Relaxed surfaces of ZnNi3N (Pm-3m)

Miller indices refer to the conventional cell with roughly a = 3.7 Å. A slab's termination, or an adsorbate's site, needn't be the most stable one. Unless it was free, the lattice is the bulk crystal's, which may come from another functional.

A (100) slab with H added as an adsorbate (HN4Ni12Zn4), relaxed in RPBE with the first 10 atoms held:
21
Lattice="3.7996 3.7996 0 -3.7996 3.7996 0 0 0 19.6794" pbc="T T F"
N -1.9 1.9 5.692
N 1.9 1.9 5.692
Ni 0 1.9 5.855
Ni -1.9 3.8 5.855
Ni 1.9 3.8 5.855
Ni 0 5.699 5.855
Zn 0 0 7.64
Ni -1.9 1.9 7.64
Ni 1.9 1.9 7.64
Zn 0 3.8 7.64
Ni 0 1.9 9.251
N -1.872 1.9 9.591
N 1.872 1.9 9.59
Ni -1.901 3.8 9.605
Ni 1.899 3.8 9.605
Ni 0 5.699 9.606
Ni -1.295 1.9 11.384
Ni 1.298 1.9 11.384
Zn -0.001 4.085 11.542
Zn -0.001 7.314 11.542
H 0.002 1.9 12.487

A (100) slab with H added as an adsorbate (HN4Ni12Zn4), relaxed in RPBE with the first 10 atoms held:
21
Lattice="3.7996 3.7996 0 -3.7996 3.7996 0 0 0 19.6794" pbc="T T F"
N -1.9 1.9 5.692
N 1.9 1.9 5.692
Ni 0 1.9 5.855
Ni -1.9 3.8 5.855
Ni 1.9 3.8 5.855
Ni 0 5.699 5.855
Zn 0 0 7.64
Ni -1.9 1.9 7.64
Ni 1.9 1.9 7.64
Zn 0 3.8 7.64
Ni -0.002 1.9 9.527
N 1.901 1.901 9.546
Ni -1.9 3.798 9.527
Ni 1.9 3.803 9.516
Ni 0.003 5.7 9.516
N -1.899 1.901 9.565
Ni 1.909 1.909 11.437
Ni 1.897 5.697 11.375
Zn 0.002 0.002 11.475
Zn 0.001 3.8 11.475
H 1.913 1.913 12.944

A (100) slab with H added as an adsorbate (HN4Ni12Zn4), relaxed in RPBE with the first 10 atoms held:
21
Lattice="3.7996 3.7996 0 -3.7996 3.7996 0 0 0 19.6794" pbc="T T F"
Zn 0 0 5.693
Zn 0 3.8 5.693
Ni -1.9 1.9 5.799
Ni 1.9 1.9 5.799
N -1.9 1.9 7.64
Ni 0 1.9 7.64
N 1.9 1.9 7.64
Ni -1.9 3.8 7.64
Ni 1.9 3.8 7.64
Ni 0 5.699 7.64
Ni -1.9 1.9 9.544
Ni 1.9 1.9 9.491
Zn 0 0 9.556
Zn 0 3.8 9.556
Ni 0.01 1.9 11.336
Ni -1.9 3.81 11.336
Ni 1.9 3.789 11.336
Ni -0.01 5.699 11.336
N -1.9 1.9 11.455
N 1.9 1.9 11.968
H 1.9 1.9 12.998

A (100) slab with OH added as an adsorbate (HN4Ni12OZn4), relaxed in RPBE with the first 10 atoms held:
22
Lattice="3.7996 3.7996 0 -3.7996 3.7996 0 0 0 19.6794" pbc="T T F"
N -1.9 1.9 5.692
N 1.9 1.9 5.692
Ni 0 1.9 5.855
Ni -1.9 3.8 5.855
Ni 1.9 3.8 5.855
Ni 0 5.699 5.855
Zn 0 0 7.64
Ni -1.9 1.9 7.64
Ni 1.9 1.9 7.64
Zn 0 3.8 7.64
N 1.885 1.917 9.543
Ni -1.904 3.818 9.529
Ni 1.921 3.823 9.533
Ni -0.016 5.709 9.492
N -1.917 1.917 9.569
Ni -0.02 1.879 9.561
Ni 1.88 1.954 11.346
Zn 0.021 3.793 11.366
Ni 1.781 5.8 11.416
Zn -0.112 0.124 11.595
O -2.751 2.926 12.997
H 0.511 6.143 13.558

A (100) slab with OH added as an adsorbate (HN4Ni12OZn4), relaxed in RPBE with the first 10 atoms held:
22
Lattice="3.7996 3.7996 0 -3.7996 3.7996 0 0 0 19.6794" pbc="T T F"
N -1.9 1.9 5.692
N 1.9 1.9 5.692
Ni 0 1.9 5.855
Ni -1.9 3.8 5.855
Ni 1.9 3.8 5.855
Ni 0 5.699 5.855
Zn 0 0 7.64
Ni -1.9 1.9 7.64
Ni 1.9 1.9 7.64
Zn 0 3.8 7.64
Ni 0 1.9 9.347
Ni 0 5.705 9.504
N -1.882 1.935 9.595
N 1.882 1.935 9.595
Ni -1.897 3.837 9.568
Ni 1.897 3.837 9.568
Ni -1.48 1.983 11.397
Ni 1.48 1.983 11.397
Zn 0 7.397 11.42
Zn 0 4.462 11.699
O 0 2.632 12.728
H 0 2.528 13.693

A (100) slab with OH added as an adsorbate (HN4Ni12OZn4), relaxed in RPBE with the first 10 atoms held:
22
Lattice="3.7996 3.7996 0 -3.7996 3.7996 0 0 0 19.6794" pbc="T T F"
N -1.9 1.9 5.692
N 1.9 1.9 5.692
Ni 0 1.9 5.855
Ni -1.9 3.8 5.855
Ni 1.9 3.8 5.855
Ni 0 5.699 5.855
Zn 0 0 7.64
Ni -1.9 1.9 7.64
Ni 1.9 1.9 7.64
Zn 0 3.8 7.64
Ni 0.025 5.699 9.314
Ni 0.014 1.9 9.528
N -1.883 1.9 9.56
Ni -1.865 3.813 9.584
Ni 1.935 3.786 9.584
N -1.877 5.699 9.645
Ni 1.517 5.699 11.344
Ni -1.133 5.699 11.435
Zn 0.096 0.202 11.655
Zn 0.096 3.597 11.655
O 0.951 1.9 12.619
H 1.087 1.9 13.583
